Relaxed structures from a DFT study of these cases:
- tetrakis(tert-butoxo)hafnium adsorbed on a full inhibitor layer of ethanol (bound by EtOH → C2H5O* + ½ H2; 4.7 per nm²) on bare Cu(111)
- the reaction Hf(OtBu)4 → C16H35HfO4* + H* (by C-H scission; Hf(OtBu)4 = tetrakis(tert-butoxo)hafnium) at a full inhibitor layer of ethanol (bound by EtOH → C2H5O* + ½ H2; 4.7 per nm²) on bare Cu(111)
- the reaction Hf(OtBu)4 → Hf(OtBu)3* + OtBu* (Hf(OtBu)4 = tetrakis(tert-butoxo)hafnium) at a full inhibitor layer of ethanol (bound by EtOH → C2H5O* + ½ H2; 4.7 per nm²) on bare Cu(111)
- the reaction [C2H5O]* + Hf(OtBu)4 → OtBu* + [C2H5O]Hf(OtBu)3 (Hf(OtBu)4 = tetrakis(tert-butoxo)hafnium) at a full inhibitor layer of ethanol (bound by EtOH → C2H5O* + ½ H2; 4.7 per nm²) on bare Cu(111)
- tetrakis(tert-butoxo)hafnium adsorbed on a full inhibitor layer of ethanol (bound by EtOH → C2H5O* + ½ H2; 4.7 per nm²), less one molecule per cell, on bare Cu(111)
- the reaction [C2H5O]* + Hf(OtBu)4 → OtBu* + [C2H5O]Hf(OtBu)3 (Hf(OtBu)4 = tetrakis(tert-butoxo)hafnium) at a full inhibitor layer of ethanol (bound by EtOH → C2H5O* + ½ H2; 4.7 per nm²), less one molecule per cell, on bare Cu(111)
- the reaction Hf(OtBu)4 → Hf(OtBu)3* + OtBu* (Hf(OtBu)4 = tetrakis(tert-butoxo)hafnium) at a full inhibitor layer of ethanol (bound by EtOH → C2H5O* + ½ H2; 4.7 per nm²), less one molecule per cell, on bare Cu(111)
- the reaction Hf(OtBu)4 → C16H35HfO4* + H* (by C-H scission; Hf(OtBu)4 = tetrakis(tert-butoxo)hafnium) at a full inhibitor layer of ethanol (bound by EtOH → C2H5O* + ½ H2; 4.7 per nm²), less one molecule per cell, on bare Cu(111)

They can include metastable forms and reference structures, such as a clean host or a free molecule. Learned potentials proposed many of the starting structures, and made any amorphous part.

A slab (C30Cu108H71HfO11), relaxed in r2SCAN+rVV10 with the first 54 atoms held:
221
Lattice="13.0813 0 0 -6.5407 11.3288 0 0 0 32.5" pbc="T T F"
Cu 2.907 0 6
Cu 7.267 0 6
Cu 11.628 0 6
Cu 0.727 1.259 6
Cu 5.087 1.259 6
Cu 9.448 1.259 6
Cu -1.454 2.518 6
Cu 2.907 2.518 6
Cu 7.267 2.518 6
Cu 0.727 3.776 6
Cu 5.087 3.776 6
Cu 9.448 3.776 6
Cu -1.454 5.035 6
Cu 2.907 5.035 6
Cu 7.267 5.035 6
Cu -3.634 6.294 6
Cu 0.727 6.294 6
Cu 5.087 6.294 6
Cu -1.454 7.553 6
Cu 2.907 7.553 6
Cu 7.267 7.553 6
Cu -3.634 8.811 6
Cu 0.727 8.811 6
Cu 5.087 8.811 6
Cu -5.814 10.07 6
Cu -1.453 10.07 6
Cu 2.907 10.07 6
Cu 1.454 0 8.056
Cu 5.814 0 8.056
Cu 10.174 0 8.056
Cu -0.727 1.259 8.056
Cu 3.634 1.259 8.056
Cu 7.994 1.259 8.056
Cu 1.454 2.518 8.056
Cu 5.814 2.518 8.056
Cu 10.174 2.518 8.056
Cu -0.727 3.776 8.056
Cu 3.634 3.776 8.056
Cu 7.994 3.776 8.056
Cu -2.907 5.035 8.056
Cu 1.454 5.035 8.056
Cu 5.814 5.035 8.056
Cu -0.727 6.294 8.056
Cu 3.634 6.294 8.056
Cu 7.994 6.294 8.056
Cu -2.907 7.553 8.056
Cu 1.454 7.553 8.056
Cu 5.814 7.553 8.056
Cu -5.087 8.811 8.056
Cu -0.727 8.811 8.056
Cu 3.634 8.811 8.056
Cu -2.907 10.07 8.056
Cu 1.454 10.07 8.056
Cu 5.814 10.07 8.056
Cu 2.196 1.233 10.085
Cu 6.51 1.248 10.088
Cu 10.896 1.241 10.131
Cu -0.024 2.52 10.11
Cu 4.354 2.509 10.128
Cu 8.729 2.506 10.082
Cu 2.163 3.735 10.111
Cu 6.527 3.776 10.106
Cu 10.892 3.771 10.108
Cu -0.015 5.022 10.091
Cu 4.355 5.017 10.074
Cu 8.694 5.006 10.129
Cu -2.176 6.282 10.115
Cu 2.164 6.302 10.11
Cu 6.533 6.277 10.083
Cu -0.006 7.533 10.108
Cu 4.354 7.54 10.106
Cu 8.719 7.54 10.056
Cu -2.182 8.802 10.094
Cu 2.168 8.809 10.111
Cu 6.519 8.803 10.114
Cu -0.016 10.048 10.092
Cu -4.382 10.073 10.139
Cu 4.358 10.058 10.11
Cu -2.181 11.302 10.131
Cu 2.193 11.322 10.127
Cu 6.53 11.306 10.084
Cu 0.74 1.263 12.038
Cu 7.26 0.001 12.09
Cu 11.637 0.019 12.145
Cu 7.255 2.49 12.062
Cu 2.9 5.01 12.061
Cu 0.749 6.285 12.146
Cu 5.075 6.291 12.089
Cu 9.423 6.301 12.111
Cu -1.527 7.508 12.143
Cu 7.298 7.536 12.077
Cu -3.666 8.778 12.099
Cu 0.757 8.805 12.122
Cu 5.153 1.231 12.175
Cu 9.395 1.225 12.188
Cu -1.403 2.51 12.156
Cu 2.869 2.552 12.179
Cu 0.738 3.741 12.176
Cu 5.058 3.725 12.154
Cu 9.406 3.823 12.15
Cu -1.511 5.043 12.159
Cu 7.312 5.041 12.196
Cu 2.876 7.467 12.164
Cu 5.138 8.752 12.151
Cu 7.289 10.029 12.203
Cu -1.472 10.066 12.178
Cu 2.871 10.116 12.152
Cu -3.661 11.253 12.179
O 3.624 1.243 13.518
O 10.174 2.556 13.509
O -0.042 5.05 13.548
O 5.757 5.045 13.522
O -0.668 8.683 13.522
O 3.615 8.794 13.473
O 6.083 10.606 13.69
H 0.759 0.81 14.402
H 3.489 5.899 14.646
C 0.073 0.022 14.767
H 7.925 3.22 14.846
C 3.72 1.238 14.937
C 10.016 2.71 14.915
C 5.553 5.344 14.893
C -0.488 8.336 14.894
C 3.675 8.864 14.893
H 5.852 1.005 14.962
H 8.249 1.489 15.017
H 5.316 2.679 15.012
H -0.368 2.864 15.025
H 1.353 3.259 14.996
C 0.057 4.967 14.966
H 9.026 6.017 15.007
H 0.556 8.03 15.045
H 3.633 11.008 14.998
H 3.724 4.213 15.122
H 5.915 6.363 15.085
H -1.119 7.473 15.13
H -3.382 7.647 15.142
H 2.037 10.245 15.051
H 10.347 3.717 15.203
H 4.724 8.785 15.201
H -4.916 9.93 15.204
H 3.502 0.227 15.3
H 12.334 0.537 15.286
C 8.579 2.484 15.327
C 4.093 5.232 15.272
H 0.836 5.66 15.306
H 7.959 7.398 15.304
H 3.131 8.008 15.308
C 5.098 1.675 15.38
H 2.95 1.902 15.351
H 10.672 1.993 15.421
C 0.383 3.559 15.403
H -0.892 5.301 15.406
C 3.073 10.157 15.393
H 6.161 4.661 15.501
C 8.937 6.97 15.537
H -1.87 9.803 15.623
H -0.184 10.344 15.617
C -5.729 10.445 15.726
C -0.838 9.49 15.8
H 6.674 9.687 16.128
H 3.946 5.508 16.318
H 8.47 2.57 16.412
H 5.185 1.668 16.471
H 0.41 3.482 16.494
H 3.085 10.196 16.486
H -5.306 11.01 16.562
H 1.954 6.828 16.848
H -0.742 9.193 16.849
C 9.115 6.768 17.036
H 8.152 4.835 17.06
O -2.673 6.212 17.255
H 10.543 1.001 17.41
H 7.057 6.179 17.432
H -3.298 8.793 17.398
H 12.301 1.162 17.539
C 8.07 5.794 17.576
H 2.317 4.443 17.682
H 8.052 8.551 17.681
C -4.043 8.095 17.785
C 2.026 7.183 17.877
H 1.407 8.078 17.973
C 11.382 1.011 18.108
H 3.066 7.453 18.079
O -1.89 3.367 18.422
O 0.205 5.779 18.479
H 11.434 0.036 18.6
Hf -1.65 5.283 18.616
H 8.225 5.63 18.647
C 2.381 4.834 18.699
C 1.536 6.099 18.83
H -3.846 7.929 18.848
H 3.43 5.038 18.927
H 9.053 2.018 19.148
C 11.207 2.133 19.123
H 2.02 4.069 19.388
H 0.233 2.27 19.566
C 9.879 1.989 19.861
C -0.706 2.146 20.108
O -2.309 5.762 20.344
C 1.551 6.605 20.27
H 9.832 1.046 20.41
H 0.925 7.495 20.358
H 9.753 2.812 20.569
H 2.565 6.861 20.585
H -0.656 1.216 20.678
H -0.815 2.975 20.813
H 1.161 5.838 20.943
H 8.411 6.818 20.938
H -2.612 8.272 21.079
H 8.483 5.128 21.462
C -2.723 6.186 21.63
C 8.835 6.138 21.679
H -1.128 7.63 21.804
C -2.218 7.608 21.851
H 10.608 4.217 22.49
H -1.033 5.245 22.592
C -2.122 5.236 22.662
H 8.468 6.43 22.665
H -2.532 7.985 22.826
H -2.407 5.534 23.673

A slab (C14Cu108H35O7), relaxed in r2SCAN+rVV10 with the first 54 atoms held:
164
Lattice="13.0813 0 0 -6.5407 11.3288 0 0 0 25" pbc="T T F"
Cu 2.907 0 6
Cu 7.267 0 6
Cu 11.628 0 6
Cu 0.727 1.259 6
Cu 5.087 1.259 6
Cu 9.448 1.259 6
Cu -1.454 2.518 6
Cu 2.907 2.518 6
Cu 7.267 2.518 6
Cu 0.727 3.776 6
Cu 5.087 3.776 6
Cu 9.448 3.776 6
Cu -1.454 5.035 6
Cu 2.907 5.035 6
Cu 7.267 5.035 6
Cu -3.634 6.294 6
Cu 0.727 6.294 6
Cu 5.087 6.294 6
Cu -1.454 7.553 6
Cu 2.907 7.553 6
Cu 7.267 7.553 6
Cu -3.634 8.811 6
Cu 0.727 8.811 6
Cu 5.087 8.811 6
Cu -5.814 10.07 6
Cu -1.453 10.07 6
Cu 2.907 10.07 6
Cu 1.454 0 8.056
Cu 5.814 0 8.056
Cu 10.174 0 8.056
Cu -0.727 1.259 8.056
Cu 3.634 1.259 8.056
Cu 7.994 1.259 8.056
Cu 1.454 2.518 8.056
Cu 5.814 2.518 8.056
Cu 10.174 2.518 8.056
Cu -0.727 3.776 8.056
Cu 3.634 3.776 8.056
Cu 7.994 3.776 8.056
Cu -2.907 5.035 8.056
Cu 1.454 5.035 8.056
Cu 5.814 5.035 8.056
Cu -0.727 6.294 8.056
Cu 3.634 6.294 8.056
Cu 7.994 6.294 8.056
Cu -2.907 7.553 8.056
Cu 1.454 7.553 8.056
Cu 5.814 7.553 8.056
Cu -5.087 8.811 8.056
Cu -0.727 8.811 8.056
Cu 3.634 8.811 8.056
Cu -2.907 10.07 8.056
Cu 1.454 10.07 8.056
Cu 5.814 10.07 8.056
Cu 2.177 1.242 10.113
Cu 6.512 1.247 10.084
Cu 10.895 1.244 10.117
Cu -0.007 2.507 10.127
Cu 4.352 2.516 10.126
Cu 8.73 2.505 10.084
Cu 2.169 3.741 10.112
Cu 6.526 3.776 10.107
Cu 10.895 3.769 10.104
Cu -0.016 5.021 10.086
Cu 4.359 5.023 10.078
Cu 8.694 5.003 10.133
Cu -2.18 6.28 10.111
Cu 2.165 6.301 10.108
Cu 6.534 6.278 10.087
Cu -0.008 7.538 10.115
Cu 4.355 7.542 10.108
Cu 8.716 7.533 10.055
Cu -2.187 8.8 10.079
Cu 2.163 8.808 10.119
Cu 6.523 8.81 10.119
Cu -0.011 10.045 10.091
Cu -4.371 10.074 10.117
Cu 4.354 10.057 10.11
Cu -2.185 11.311 10.115
Cu 2.193 11.321 10.127
Cu 6.531 11.315 10.089
Cu 0.736 1.266 12.13
Cu -1.414 2.518 12.127
Cu 7.254 2.49 12.06
Cu 2.907 5.021 12.066
Cu 0.746 6.294 12.138
Cu 5.077 6.306 12.099
Cu 9.413 6.294 12.117
Cu -1.542 7.504 12.124
Cu 7.292 7.545 12.091
Cu -3.672 8.769 12.084
Cu -1.47 10.072 12.134
Cu 0.718 11.327 12.09
Cu 5.056 11.305 12.129
Cu 5.146 1.238 12.15
Cu 9.39 1.215 12.189
Cu 2.879 2.559 12.192
Cu 5.06 3.736 12.163
Cu 0.747 3.754 12.16
Cu 9.404 3.814 12.159
Cu -1.517 5.046 12.157
Cu 7.308 5.042 12.199
Cu 2.875 7.479 12.159
Cu 0.745 8.8 12.166
Cu 5.15 8.78 12.162
Cu 7.29 10.019 12.176
Cu 2.858 10.102 12.163
Cu -3.642 11.24 12.161
O 3.631 1.21 13.52
O 10.208 2.523 13.499
O -0.026 5.052 13.54
O 5.761 5.065 13.534
O -0.806 8.733 13.509
O 3.631 8.788 13.499
O 0.024 0.017 13.551
H 3.572 6.026 14.681
H 6.003 1.189 14.778
C 0.35 0.026 14.937
C 3.859 1.15 14.924
C 10.13 2.685 14.908
H 5.265 2.775 14.941
H 1.533 3.351 14.878
H 8.132 3.471 14.864
C 0.181 5.016 14.944
C 5.614 5.395 14.908
C -1.154 8.608 14.884
C 3.51 8.834 14.914
H -5.017 9.551 14.905
H -2.213 8.878 14.999
H 2.47 10.714 14.996
H 4.229 10.847 15.014
H 1.213 0.683 15.088
H 8.22 1.722 15.123
H -0.157 2.899 15.109
H 6.037 6.396 15.071
H 3.801 0.1 15.243
H 10.612 3.635 15.175
H 3.749 4.35 15.21
H 0.952 5.754 15.211
H -1.052 7.556 15.174
H 2.63 8.247 15.213
C 5.203 1.74 15.281
C 4.158 5.358 15.321
H 6.356 9.295 15.264
H 3.059 1.695 15.44
H 10.692 1.874 15.389
C 8.691 2.677 15.369
C 0.604 3.631 15.384
H -0.749 5.311 15.447
H 4.387 8.348 15.36
C 7.202 9.963 15.44
C 3.386 10.264 15.389
H -0.336 10.521 15.427
H 12.594 0.46 15.499
H 6.203 4.69 15.511
H 0.762 9.164 15.69
C -0.279 9.482 15.753
H 5.376 1.71 16.36
H 8.625 2.833 16.449
H 4.033 5.675 16.36
H 0.765 3.588 16.466
H -5.657 9.975 16.51
H 3.368 10.322 16.481
H -0.597 9.427 16.797

A slab (C30Cu108H71HfO11), relaxed in r2SCAN+rVV10 with the first 54 atoms held:
221
Lattice="13.0813 0 0 -6.5407 11.3288 0 0 0 32.5" pbc="T T F"
Cu 2.907 0 6
Cu 7.267 0 6
Cu 11.628 0 6
Cu 0.727 1.259 6
Cu 5.087 1.259 6
Cu 9.448 1.259 6
Cu -1.454 2.518 6
Cu 2.907 2.518 6
Cu 7.267 2.518 6
Cu 0.727 3.776 6
Cu 5.087 3.776 6
Cu 9.448 3.776 6
Cu -1.454 5.035 6
Cu 2.907 5.035 6
Cu 7.267 5.035 6
Cu -3.634 6.294 6
Cu 0.727 6.294 6
Cu 5.087 6.294 6
Cu -1.454 7.553 6
Cu 2.907 7.553 6
Cu 7.267 7.553 6
Cu -3.634 8.811 6
Cu 0.727 8.811 6
Cu 5.087 8.811 6
Cu -5.814 10.07 6
Cu -1.453 10.07 6
Cu 2.907 10.07 6
Cu 1.454 0 8.056
Cu 5.814 0 8.056
Cu 10.174 0 8.056
Cu -0.727 1.259 8.056
Cu 3.634 1.259 8.056
Cu 7.994 1.259 8.056
Cu 1.454 2.518 8.056
Cu 5.814 2.518 8.056
Cu 10.174 2.518 8.056
Cu -0.727 3.776 8.056
Cu 3.634 3.776 8.056
Cu 7.994 3.776 8.056
Cu -2.907 5.035 8.056
Cu 1.454 5.035 8.056
Cu 5.814 5.035 8.056
Cu -0.727 6.294 8.056
Cu 3.634 6.294 8.056
Cu 7.994 6.294 8.056
Cu -2.907 7.553 8.056
Cu 1.454 7.553 8.056
Cu 5.814 7.553 8.056
Cu -5.087 8.811 8.056
Cu -0.727 8.811 8.056
Cu 3.634 8.811 8.056
Cu -2.907 10.07 8.056
Cu 1.454 10.07 8.056
Cu 5.814 10.07 8.056
Cu 2.193 1.234 10.081
Cu 6.508 1.246 10.088
Cu 10.896 1.237 10.136
Cu -0.038 2.504 10.085
Cu 4.357 2.512 10.135
Cu 8.727 2.502 10.076
Cu 2.185 3.739 10.082
Cu 6.52 3.77 10.098
Cu 10.892 3.771 10.127
Cu -0.017 5.024 10.079
Cu 4.358 5.019 10.084
Cu 8.706 5.014 10.137
Cu -2.175 6.289 10.139
Cu 2.157 6.301 10.121
Cu 6.527 6.273 10.076
Cu -4.355 7.543 10.062
Cu -0.026 7.528 10.108
Cu 4.351 7.532 10.107
Cu -2.184 8.788 10.141
Cu 2.181 8.805 10.102
Cu 6.521 8.82 10.108
Cu -0.015 10.055 10.066
Cu 4.357 10.065 10.11
Cu -2.181 11.308 10.132
Cu 2.195 11.315 10.123
Cu 6.531 11.31 10.084
Cu -4.374 10.06 10.167
Cu 0.734 1.278 12.036
Cu 7.238 7.544 12.02
Cu 0.755 8.806 12.049
Cu 7.275 0.019 12.072
Cu 7.251 2.501 12.059
Cu 0.74 3.727 12.066
Cu 2.872 5.001 12.069
Cu 9.397 6.238 12.105
Cu 5.059 6.287 12.114
Cu 5.108 8.768 12.127
Cu 11.646 0.003 12.165
Cu 9.411 1.221 12.174
Cu 5.16 1.262 12.194
Cu -1.408 2.504 12.175
Cu 2.878 2.547 12.17
Cu 5.061 3.756 12.182
Cu 9.402 3.786 12.156
Cu -1.447 4.969 12.161
Cu 7.264 5.016 12.161
Cu 0.744 6.237 12.151
Cu -1.451 7.512 12.223
Cu 2.866 7.472 12.172
Cu -3.681 8.835 12.158
Cu -1.442 10.108 12.162
Cu 2.88 10.11 12.17
Cu 7.261 10.067 12.219
Cu -3.661 11.29 12.175
O 3.64 8.791 13.536
O 3.643 1.243 13.561
O 10.107 2.508 13.592
O -3.317 7.479 13.612
O -0.561 8.917 13.564
O 5.618 5.112 13.651
O -0.526 5.873 13.759
O 6.19 10.792 13.784
H 0.867 1.08 14.293
H 7.247 7.004 14.368
H 0.986 3.749 14.505
H 9.002 5.252 14.56
H 3.199 5.965 14.57
H 1.229 8.934 14.596
H 0.123 11.172 14.629
C 0.077 0.429 14.719
H 7.821 1.634 14.682
H 7.809 3.393 14.698
H 7.625 8.71 14.656
C 0.153 9.058 14.776
H 5.082 2.892 14.869
H 3.381 4.245 14.918
C -3.797 7.351 14.918
C 3.837 8.845 14.94
H 12.323 1.104 14.965
C 3.551 1.405 14.964
C 9.764 2.491 14.962
C 5.226 5.382 14.984
C 0.02 5.591 14.976
C 7.807 7.694 15.01
H 4.234 10.932 15.011
H -0.654 3.548 15.129
H 2.657 2.002 15.195
C 8.263 2.51 15.163
C 0.266 4.124 15.245
C 3.733 5.241 15.197
H -2.538 5.58 15.234
H 0.932 6.183 15.16
H 5.515 6.406 15.248
H 4.878 8.574 15.164
H 2.529 10.537 15.245
C 9.482 5.881 15.322
H -2.991 9.294 15.32
H 3.401 0.42 15.432
H 10.182 1.59 15.43
H 3.188 8.097 15.422
C -0.123 10.413 15.379
C 4.784 2.078 15.53
H 10.232 3.352 15.464
H -0.126 8.253 15.473
C 3.549 10.228 15.48
H 5.623 1.391 15.595
H -1.182 10.52 15.619
H 5.774 4.71 15.663
H -0.682 5.983 15.812
H -1.902 8.034 15.75
C -2.97 8.305 15.783
H -5.064 10.499 15.77
H 7.431 7.6 16.034
C -5.942 11.11 15.988
H 7.988 2.495 16.223
H 0.674 3.965 16.247
H 3.474 5.426 16.245
H 8.994 5.589 16.271
H 0.466 10.607 16.278
H 6.373 10.465 16.429
H 4.587 2.488 16.526
H 3.686 10.263 16.568
H 0.888 0.541 16.721
H -3.347 8.431 16.807
H -1.211 2.099 17.153
H 1.565 6.316 17.442
H 1.359 8.763 17.37
Hf -2.177 6.317 17.486
H 9.477 2.623 17.759
O -1.797 4.535 17.989
H 6.771 6.599 18.016
H 7.828 8.879 18.118
C -0.922 2.318 18.181
H 0.106 2.685 18.18
O -0.755 7.34 18.217
C 1.117 8.81 18.433
C 1.391 6.324 18.52
O -3.716 6.729 18.523
H 0.423 9.636 18.594
H 12.124 1.389 18.755
C 9.785 2.849 18.78
C -1.859 3.352 18.789
H 0.923 5.379 18.8
C 0.494 7.498 18.892
H 2.358 6.399 19.022
H 2.037 9.013 18.985
C 7.061 6.429 19.055
C -4.933 8.69 19.144
H 9.115 3.608 19.191
H 7.211 5.358 19.2
H -3.997 9.224 19.322
H 9.692 1.939 19.377
C 8.337 7.196 19.387
H 6.24 6.754 19.697
H 7.387 9.094 19.814
C -1.423 3.722 20.202
H -0.392 4.081 20.202
C 0.2 7.525 20.387
H -2.066 4.508 20.604
H -0.468 8.355 20.622
H -0.28 6.594 20.695
C 8.779 6.929 20.821
H -1.483 2.853 20.86
H 8.917 5.857 20.978
H -3.356 7.435 21.022
H 1.121 7.647 20.961
H 8.033 7.289 21.531

A slab (C30Cu108H71HfO11), relaxed in r2SCAN+rVV10 with the first 54 atoms held:
221
Lattice="13.0813 0 0 -6.5407 11.3288 0 0 0 32.5" pbc="T T F"
Cu 2.907 0 6
Cu 7.267 0 6
Cu 11.628 0 6
Cu 0.727 1.259 6
Cu 5.087 1.259 6
Cu 9.448 1.259 6
Cu -1.454 2.518 6
Cu 2.907 2.518 6
Cu 7.267 2.518 6
Cu 0.727 3.776 6
Cu 5.087 3.776 6
Cu 9.448 3.776 6
Cu -1.454 5.035 6
Cu 2.907 5.035 6
Cu 7.267 5.035 6
Cu -3.634 6.294 6
Cu 0.727 6.294 6
Cu 5.087 6.294 6
Cu -1.454 7.553 6
Cu 2.907 7.553 6
Cu 7.267 7.553 6
Cu -3.634 8.811 6
Cu 0.727 8.811 6
Cu 5.087 8.811 6
Cu -5.814 10.07 6
Cu -1.453 10.07 6
Cu 2.907 10.07 6
Cu 1.454 0 8.056
Cu 5.814 0 8.056
Cu 10.174 0 8.056
Cu -0.727 1.259 8.056
Cu 3.634 1.259 8.056
Cu 7.994 1.259 8.056
Cu 1.454 2.518 8.056
Cu 5.814 2.518 8.056
Cu 10.174 2.518 8.056
Cu -0.727 3.776 8.056
Cu 3.634 3.776 8.056
Cu 7.994 3.776 8.056
Cu -2.907 5.035 8.056
Cu 1.454 5.035 8.056
Cu 5.814 5.035 8.056
Cu -0.727 6.294 8.056
Cu 3.634 6.294 8.056
Cu 7.994 6.294 8.056
Cu -2.907 7.553 8.056
Cu 1.454 7.553 8.056
Cu 5.814 7.553 8.056
Cu -5.087 8.811 8.056
Cu -0.727 8.811 8.056
Cu 3.634 8.811 8.056
Cu -2.907 10.07 8.056
Cu 1.454 10.07 8.056
Cu 5.814 10.07 8.056
Cu 2.167 1.245 10.104
Cu 6.507 1.243 10.088
Cu 10.901 1.243 10.119
Cu -0.022 2.494 10.102
Cu 4.349 2.51 10.134
Cu 8.727 2.502 10.076
Cu 2.186 3.743 10.079
Cu 6.525 3.768 10.085
Cu 10.898 3.767 10.12
Cu -0.01 5.025 10.079
Cu 4.359 5.026 10.087
Cu 8.71 5.005 10.13
Cu -2.184 6.294 10.118
Cu 2.155 6.293 10.128
Cu 6.531 6.28 10.102
Cu -0.013 7.524 10.117
Cu 4.351 7.533 10.116
Cu 8.717 7.536 10.066
Cu -2.184 8.79 10.125
Cu 2.177 8.805 10.111
Cu 6.522 8.796 10.122
Cu -0.01 10.047 10.069
Cu -4.358 10.066 10.115
Cu 4.362 10.067 10.13
Cu -2.179 11.315 10.111
Cu 2.198 11.311 10.117
Cu 6.525 11.311 10.085
Cu 7.273 0.01 12.067
Cu 0.72 1.241 12.115
Cu 9.418 1.217 12.142
Cu 7.251 2.48 12.062
Cu 0.74 3.738 12.069
Cu 5.061 3.742 12.149
Cu -1.458 5.005 12.119
Cu 2.872 4.994 12.081
Cu 7.275 4.981 12.139
Cu 9.447 6.226 12.106
Cu 5.051 6.291 12.139
Cu 7.232 7.543 12.098
Cu -3.642 8.83 12.124
Cu 0.747 8.801 12.086
Cu -5.811 10.064 12.121
Cu -1.451 10.107 12.13
Cu -3.65 11.288 12.134
Cu 5.144 1.26 12.19
Cu -1.406 2.527 12.155
Cu 2.864 2.541 12.179
Cu 9.399 3.779 12.172
Cu 0.743 6.227 12.2
Cu -1.479 7.532 12.187
Cu 2.856 7.463 12.153
Cu 5.126 8.803 12.164
Cu 2.884 10.104 12.181
Cu 5.095 11.324 12.196
O 8.732 7.471 13.532
O 3.606 8.706 13.536
O 3.682 1.111 13.597
O 10.176 2.478 13.553
O 5.709 5.043 13.611
O -0.629 8.931 13.575
O -0.027 0.345 13.774
O -0.747 5.963 13.758
H 1.546 10.277 14.446
H 7.968 1.554 14.634
H 1.289 1.673 14.66
H 3.477 3.888 14.66
H 7.855 5.449 14.734
H 3.342 5.645 14.695
H 6.423 7.672 14.726
H -2.096 10.911 14.734
C 0.288 1.244 14.827
H -0.41 2.097 14.819
C 3.861 0.505 14.864
C 9.999 2.184 14.923
H 0.972 4.228 14.893
C 8.547 7.477 14.919
C 3.667 8.456 14.927
C -0.091 8.941 14.876
H -3.227 9.179 14.941
H 7.279 9.203 14.876
H -1.528 4.485 14.951
C 5.346 4.917 14.971
C -0.842 5.346 14.974
H 0.523 8.036 15.002
H 0.091 11.076 15.047
H 10.44 1.199 15.127
H 4.307 7.582 15.104
H 8.121 3.209 15.226
C 3.85 4.791 15.152
H 9.509 5.519 15.21
C 7.24 8.176 15.248
H 5.142 9.98 15.198
C 0.718 10.189 15.157
H 2.88 0.217 15.266
C 8.534 2.201 15.31
H -2.407 7.711 15.308
H 2.664 8.191 15.292
H 5.514 1.768 15.403
H 5.854 4.04 15.399
C 8.533 6.011 15.384
H 10.553 2.915 15.53
H 5.703 5.798 15.528
C -3.35 8.249 15.503
C 0.49 4.941 15.569
H -0.901 8.881 15.618
H 3.513 10.486 15.635
H 1.143 5.81 15.665
H -1.31 6.086 15.729
C 4.215 9.651 15.67
C 4.575 1.417 15.84
H 3.964 2.286 16.086
C 0.271 0.585 16.198
H 3.581 4.752 16.213
H 1.135 10.181 16.17
H -5.657 11.009 16.193
H 8.386 1.844 16.334
H 7.032 8.187 16.321
H 8.14 5.855 16.403
H 12.344 0.313 16.511
H 0.36 4.473 16.55
H -3.475 8.567 16.553
H 4.414 9.406 16.719
H 4.804 0.88 16.767
H 0.692 1.27 16.942
H 1.03 8.027 17.166
Hf -2.814 6.429 17.387
H 10.33 1.928 17.546
H -0.768 9.802 17.619
H -1.133 2.552 17.875
O 10.367 4.612 17.925
H 6.212 7.045 18.073
O -1.299 7.273 18.133
H 7.354 9.315 18.103
C 1.027 7.783 18.228
C 10.978 2.332 18.322
H 1.278 6.726 18.338
O 8.845 7.129 18.433
H 8.324 3.069 18.529
H 1.795 8.38 18.723
C -0.742 9.525 18.674
C -0.343 8.062 18.834
C 10.382 3.594 18.928
H 11.115 1.567 19.089
C 6.568 6.864 19.089
C 7.696 9.112 19.118
H -1.732 9.691 19.105
H 6.718 5.79 19.216
H -0.029 10.18 19.181
C 7.87 7.615 19.349
H -4.439 9.634 19.275
C 8.944 3.363 19.379
H -0.82 4.284 19.73
H 8.532 4.278 19.809
H 5.792 7.189 19.785
H 6.959 9.521 19.811
H 8.898 2.575 20.132
C -1.837 4.097 20.08
C -0.375 7.652 20.302
H -0.108 6.601 20.41
H -2.242 5.03 20.479
H -1.373 7.804 20.717
C 8.38 7.349 20.761
H -1.799 3.361 20.886
H 8.527 6.279 20.92
H -3.749 7.858 20.917
H 0.334 8.251 20.877
H 7.666 7.713 21.503
